Relaxed structures: Cmmm Nb5B6(010) on Im-3m W(110)

4 cells of Nb5B6(010) on 6 of W(110), with [100] along [001]; the film is strained by +1.6% and +0.2% in the plane and −0.3% along its normal. The learned potential PET-MAD placed the film on the substrate, for up to three pairs of terminations. DFT then relaxed up to 6 Å on each side of the interface, with the rest of the substrate held and the rest of the film rigid, and the same atoms of each slab alone.

The interface (48 B, 40 Nb and 36 W atoms), relaxed in r2SCAN+rVV10:
124
Lattice="1.8238 2.5792 0 -10.9426 7.7376 0 0 0 48" pbc="T T F"
W -1.823 1.292 6.865
W 0.913 1.292 6.865
W -5.47 3.871 6.865
W -2.735 3.871 6.865
W -9.118 6.451 6.865
W -6.382 6.451 6.865
W 0.001 0.001 9.016
W -3.646 2.58 9.016
W -0.911 2.58 9.016
W -7.294 5.16 9.016
W -4.558 5.16 9.016
W -8.206 7.739 9.016
W -1.824 1.29 11.244
W 0.912 1.29 11.244
W -5.471 3.869 11.244
W -2.736 3.869 11.244
W -9.119 6.448 11.244
W -6.383 6.448 11.244
W -3.639 2.573 13.48
W -0.909 2.571 13.477
W -7.286 5.159 13.477
W -4.556 5.156 13.478
W -10.939 7.735 13.478
W -8.198 7.731 13.48
W -2.719 3.843 15.704
W -0.001 3.844 15.743
W -5.463 3.876 15.698
W -9.089 6.441 15.704
W -6.36 6.458 15.743
W -10.034 9.017 15.698
W -3.643 2.589 17.9
W -4.53 5.123 17.88
W -10.899 7.722 17.88
W -8.215 7.73 17.9
W -0.996 2.428 18.049
W -7.181 5.288 18.049
Nb 0.934 2.11 20.308
Nb -1.758 4.046 20.317
Nb -4.413 6.154 20.308
Nb -7.136 8.047 20.317
B -1.307 1.812 21.158
B -3.999 3.801 21.161
B -6.703 5.787 21.158
B -9.476 7.663 21.161
B -0.374 3.127 22.108
B -3.09 5.09 22.077
B -5.808 7.049 22.107
B -8.564 8.955 22.077
Nb 0.094 0.883 22.86
Nb -2.645 2.821 22.865
Nb -5.36 4.775 22.86
Nb -8.101 6.712 22.865
Nb -0.358 3.146 24.708
Nb -3.089 5.087 24.709
Nb -5.82 7.027 24.708
Nb -8.561 8.955 24.709
B 0.102 0.895 25.422
B -2.634 2.83 25.422
B -5.37 4.764 25.422
B -8.105 6.698 25.422
B 1.015 2.185 26.384
B -1.721 4.12 26.384
B -4.456 6.054 26.384
B -7.192 7.988 26.384
Nb -1.264 1.863 27.283
Nb -3.999 3.797 27.283
Nb -6.735 5.731 27.283
Nb -9.471 7.666 27.283
B 1.015 2.185 28.183
B -1.721 4.119 28.183
B -4.457 6.054 28.183
B -7.192 7.988 28.183
B 0.102 0.897 29.144
B -2.633 2.831 29.144
B -5.369 4.765 29.144
B -8.104 6.7 29.144
Nb -0.353 3.154 29.872
Nb -3.089 5.088 29.872
Nb -5.824 7.023 29.872
Nb -8.56 8.957 29.872
Nb 0.102 0.897 31.695
Nb -2.634 2.831 31.695
Nb -5.369 4.766 31.695
Nb -8.105 6.7 31.695
B -0.353 3.153 32.435
B -3.089 5.087 32.435
B -5.825 7.021 32.435
B -8.56 8.956 32.435
B -1.265 1.864 33.476
B -4.001 3.799 33.476
B -6.737 5.733 33.476
B -9.472 7.667 33.476
Nb 1.015 2.186 34.216
Nb -1.721 4.12 34.216
Nb -4.457 6.055 34.216
Nb -7.192 7.989 34.216
Nb -1.266 1.864 36.039
Nb -4.002 3.798 36.039
Nb -6.737 5.732 36.039
Nb -9.473 7.667 36.039
B 1.012 2.185 36.76
B -1.723 4.119 36.76
B -4.459 6.054 36.76
B -7.194 7.988 36.76
B 0.101 0.895 37.714
B -2.635 2.829 37.714
B -5.371 4.764 37.714
B -8.106 6.698 37.714
Nb -0.354 3.151 38.616
Nb -3.09 5.085 38.616
Nb -5.825 7.02 38.616
Nb -8.561 8.954 38.616
B 0.102 0.894 39.506
B -2.634 2.829 39.506
B -5.37 4.763 39.506
B -8.105 6.697 39.506
B 1.013 2.184 40.443
B -1.722 4.118 40.443
B -4.458 6.053 40.443
B -7.194 7.987 40.443
Nb -1.267 1.862 41.134
Nb -4.003 3.796 41.134
Nb -6.739 5.731 41.134
Nb -9.474 7.665 41.134

The strained slab of Cmmm Nb5B6(010) alone (48 B and 40 Nb atoms), relaxed in r2SCAN+rVV10:
88
Lattice="1.8238 2.5792 0 -10.9426 7.7376 0 0 0 34.56" pbc="T T F"
Nb 1.065 2.148 6.904
Nb -1.671 4.082 6.904
Nb -4.406 6.017 6.904
Nb -7.142 7.951 6.904
B -1.215 1.826 7.601
B -3.95 3.76 7.602
B -6.686 5.694 7.601
B -9.422 7.629 7.602
B -0.303 3.115 8.582
B -3.038 5.05 8.582
B -5.774 6.984 8.582
B -8.51 8.918 8.582
Nb 0.153 0.858 9.347
Nb -2.582 2.793 9.347
Nb -5.318 4.727 9.348
Nb -8.054 6.662 9.348
Nb -0.303 3.115 11.21
Nb -3.039 5.05 11.21
Nb -5.774 6.984 11.21
Nb -8.51 8.919 11.21
B 0.152 0.859 11.92
B -2.583 2.793 11.92
B -5.319 4.727 11.92
B -8.054 6.662 11.92
B 1.066 2.148 12.882
B -1.67 4.083 12.882
B -4.406 6.017 12.882
B -7.141 7.952 12.882
Nb -1.213 1.826 13.781
Nb -3.949 3.76 13.781
Nb -6.684 5.695 13.781
Nb -9.42 7.629 13.781
B 1.066 2.148 14.68
B -1.67 4.083 14.68
B -4.406 6.017 14.68
B -7.141 7.951 14.68
B 0.153 0.86 15.642
B -2.582 2.794 15.642
B -5.318 4.729 15.642
B -8.054 6.663 15.642
Nb -0.302 3.117 16.37
Nb -3.038 5.051 16.37
Nb -5.773 6.986 16.37
Nb -8.509 8.92 16.37
Nb 0.153 0.86 18.193
Nb -2.583 2.794 18.193
Nb -5.319 4.729 18.193
Nb -8.054 6.663 18.193
B -0.303 3.116 18.933
B -3.038 5.05 18.933
B -5.774 6.985 18.933
B -8.51 8.919 18.933
B -1.215 1.827 19.973
B -3.95 3.762 19.973
B -6.686 5.696 19.973
B -9.421 7.631 19.973
Nb 1.065 2.149 20.714
Nb -1.67 4.083 20.714
Nb -4.406 6.018 20.714
Nb -7.141 7.952 20.714
Nb -1.215 1.827 22.537
Nb -3.951 3.761 22.537
Nb -6.687 5.696 22.537
Nb -9.422 7.63 22.537
B 1.063 2.148 23.258
B -1.672 4.082 23.258
B -4.408 6.017 23.258
B -7.144 7.951 23.258
B 0.151 0.858 24.212
B -2.584 2.793 24.212
B -5.32 4.727 24.212
B -8.056 6.661 24.212
Nb -0.303 3.114 25.114
Nb -3.039 5.049 25.114
Nb -5.775 6.983 25.114
Nb -8.51 8.918 25.114
B 0.152 0.857 26.004
B -2.583 2.792 26.004
B -5.319 4.726 26.004
B -8.055 6.661 26.004
B 1.064 2.147 26.941
B -1.671 4.081 26.941
B -4.407 6.016 26.941
B -7.143 7.95 26.941
Nb -1.217 1.825 27.632
Nb -3.952 3.759 27.632
Nb -6.688 5.694 27.632
Nb -9.423 7.628 27.632

The interface (48 B, 40 Nb and 36 W atoms), relaxed in r2SCAN+rVV10:
124
Lattice="1.8238 2.5792 0 -10.9426 7.7376 0 0 0 48" pbc="T T F"
W -1.823 1.292 6.875
W 0.913 1.292 6.875
W -5.47 3.871 6.875
W -2.735 3.871 6.875
W -9.118 6.451 6.875
W -6.382 6.451 6.875
W 0.001 0.001 9.026
W -3.646 2.58 9.026
W -0.911 2.58 9.026
W -7.294 5.16 9.026
W -4.558 5.16 9.026
W -8.206 7.739 9.026
W -1.824 1.29 11.254
W 0.912 1.29 11.254
W -5.471 3.869 11.254
W -2.736 3.869 11.254
W -9.119 6.448 11.254
W -6.383 6.448 11.254
W -0.898 2.577 13.486
W -1.809 5.147 13.488
W -4.55 5.154 13.486
W -10.934 7.732 13.486
W -8.19 7.729 13.489
W -5.463 7.727 13.486
W -2.696 3.854 15.717
W -3.635 6.433 15.703
W -10.009 9.024 15.704
W -7.266 8.999 15.717
W -1.792 1.29 15.751
W -6.37 6.421 15.751
W -4.5 5.138 17.89
W -1.814 5.135 17.927
W -8.177 7.743 17.926
W -9.076 10.274 17.89
W -0.8 2.673 18.04
W -5.519 7.606 18.042
Nb 0.22 0.959 20.334
Nb -2.499 2.833 20.35
Nb -5.38 4.645 20.335
Nb -8.054 6.584 20.35
B -0.239 3.163 21.168
B -3.014 5.035 21.16
B -5.787 6.923 21.167
B -8.478 8.916 21.16
B -3.926 3.75 22.028
B -9.394 7.624 22.028
B -1.164 1.849 22.061
B -6.68 5.654 22.06
Nb 1.105 2.147 22.965
Nb -1.636 4.085 22.968
Nb -4.38 5.995 22.965
Nb -7.122 7.933 22.968
B -1.175 1.825 23.873
B -3.919 3.749 23.868
B -6.661 5.673 23.872
B -9.39 7.619 23.868
B -0.266 3.108 24.821
B -3.007 5.039 24.817
B -5.744 6.967 24.821
B -8.477 8.908 24.817
Nb 0.185 0.848 25.56
Nb -2.55 2.782 25.56
Nb -5.286 4.716 25.56
Nb -8.021 6.651 25.56
Nb -0.271 3.104 27.383
Nb -3.007 5.038 27.383
Nb -5.743 6.973 27.383
Nb -8.478 8.907 27.383
B 0.185 0.846 28.123
B -2.551 2.781 28.123
B -5.286 4.715 28.123
B -8.022 6.649 28.123
B 1.097 2.137 29.164
B -1.639 4.072 29.164
B -4.374 6.006 29.164
B -7.11 7.94 29.164
Nb -1.183 1.814 29.904
Nb -3.918 3.748 29.904
Nb -6.654 5.683 29.904
Nb -9.389 7.617 29.904
Nb 1.096 2.136 31.727
Nb -1.64 4.071 31.727
Nb -4.375 6.005 31.727
Nb -7.111 7.94 31.727
B -1.184 1.813 32.454
B -3.919 3.747 32.454
B -6.655 5.682 32.454
B -9.39 7.616 32.454
B -0.27 3.103 33.416
B -3.006 5.037 33.416
B -5.742 6.972 33.416
B -8.477 8.906 33.416
Nb 0.186 0.846 34.316
Nb -2.549 2.78 34.316
Nb -5.285 4.715 34.316
Nb -8.02 6.649 34.316
B -0.271 3.103 35.215
B -3.006 5.037 35.215
B -5.742 6.971 35.215
B -8.477 8.906 35.215
B -1.183 1.814 36.177
B -3.918 3.749 36.177
B -6.654 5.683 36.177
B -9.39 7.617 36.177
Nb 1.098 2.138 36.891
Nb -1.638 4.072 36.891
Nb -4.374 6.007 36.891
Nb -7.109 7.941 36.891
Nb -1.181 1.812 38.722
Nb -3.917 3.747 38.722
Nb -6.652 5.681 38.722
Nb -9.388 7.615 38.722
B 1.099 2.135 39.465
B -1.637 4.07 39.465
B -4.373 6.004 39.465
B -7.108 7.938 39.465
B 0.187 0.844 40.447
B -2.549 2.779 40.447
B -5.285 4.713 40.447
B -8.02 6.647 40.447
Nb -0.272 3.102 41.168
Nb -3.008 5.036 41.168
Nb -5.743 6.97 41.168
Nb -8.479 8.905 41.168

The strained slab of Cmmm Nb5B6(010) alone (48 B and 40 Nb atoms), relaxed in r2SCAN+rVV10:
88
Lattice="1.8238 2.5792 0 -10.9426 7.7376 0 0 0 34.56" pbc="T T F"
Nb 0.261 0.803 6.916
Nb -2.475 2.737 6.916
Nb -5.211 4.672 6.916
Nb -7.946 6.606 6.916
B -0.195 3.06 7.578
B -2.93 4.994 7.578
B -5.666 6.928 7.578
B -8.402 8.863 7.578
B -1.107 1.77 8.493
B -3.842 3.704 8.492
B -6.578 5.639 8.493
B -9.314 7.573 8.492
Nb 1.173 2.092 9.438
Nb -1.563 4.027 9.438
Nb -4.298 5.961 9.438
Nb -7.034 7.896 9.438
B -1.107 1.77 10.34
B -3.842 3.704 10.34
B -6.578 5.639 10.34
B -9.314 7.573 10.34
B -0.195 3.059 11.289
B -2.93 4.994 11.289
B -5.666 6.928 11.289
B -8.402 8.863 11.289
Nb 0.261 0.803 12.024
Nb -2.474 2.737 12.024
Nb -5.21 4.672 12.024
Nb -7.946 6.606 12.024
Nb -0.196 3.059 13.847
Nb -2.931 4.994 13.847
Nb -5.667 6.928 13.847
Nb -8.403 8.863 13.847
B 0.261 0.802 14.587
B -2.475 2.736 14.587
B -5.211 4.67 14.587
B -7.946 6.605 14.587
B 1.173 2.092 15.627
B -1.563 4.027 15.627
B -4.299 5.961 15.627
B -7.034 7.896 15.627
Nb -1.107 1.769 16.368
Nb -3.842 3.704 16.368
Nb -6.578 5.638 16.368
Nb -9.314 7.572 16.368
Nb 1.172 2.092 18.191
Nb -1.564 4.026 18.191
Nb -4.299 5.96 18.191
Nb -7.035 7.895 18.191
B -1.108 1.768 18.918
B -3.843 3.703 18.918
B -6.579 5.637 18.918
B -9.315 7.571 18.918
B -0.195 3.058 19.88
B -2.93 4.992 19.88
B -5.666 6.927 19.88
B -8.402 8.861 19.88
Nb 0.262 0.801 20.779
Nb -2.473 2.736 20.779
Nb -5.209 4.67 20.779
Nb -7.945 6.604 20.779
B -0.195 3.058 21.679
B -2.93 4.992 21.679
B -5.666 6.927 21.679
B -8.402 8.861 21.679
B -1.107 1.77 22.64
B -3.843 3.704 22.64
B -6.578 5.638 22.64
B -9.314 7.573 22.64
Nb 1.173 2.093 23.355
Nb -1.562 4.028 23.355
Nb -4.298 5.962 23.355
Nb -7.034 7.896 23.355
Nb -1.105 1.768 25.186
Nb -3.841 3.702 25.186
Nb -6.577 5.636 25.186
Nb -9.312 7.571 25.186
B 1.174 2.091 25.929
B -1.561 4.025 25.929
B -4.297 5.959 25.929
B -7.033 7.894 25.929
B 0.262 0.8 26.91
B -2.473 2.734 26.91
B -5.209 4.668 26.91
B -7.945 6.603 26.91
Nb -0.196 3.057 27.632
Nb -2.932 4.991 27.632
Nb -5.668 6.925 27.632
Nb -8.403 8.86 27.632
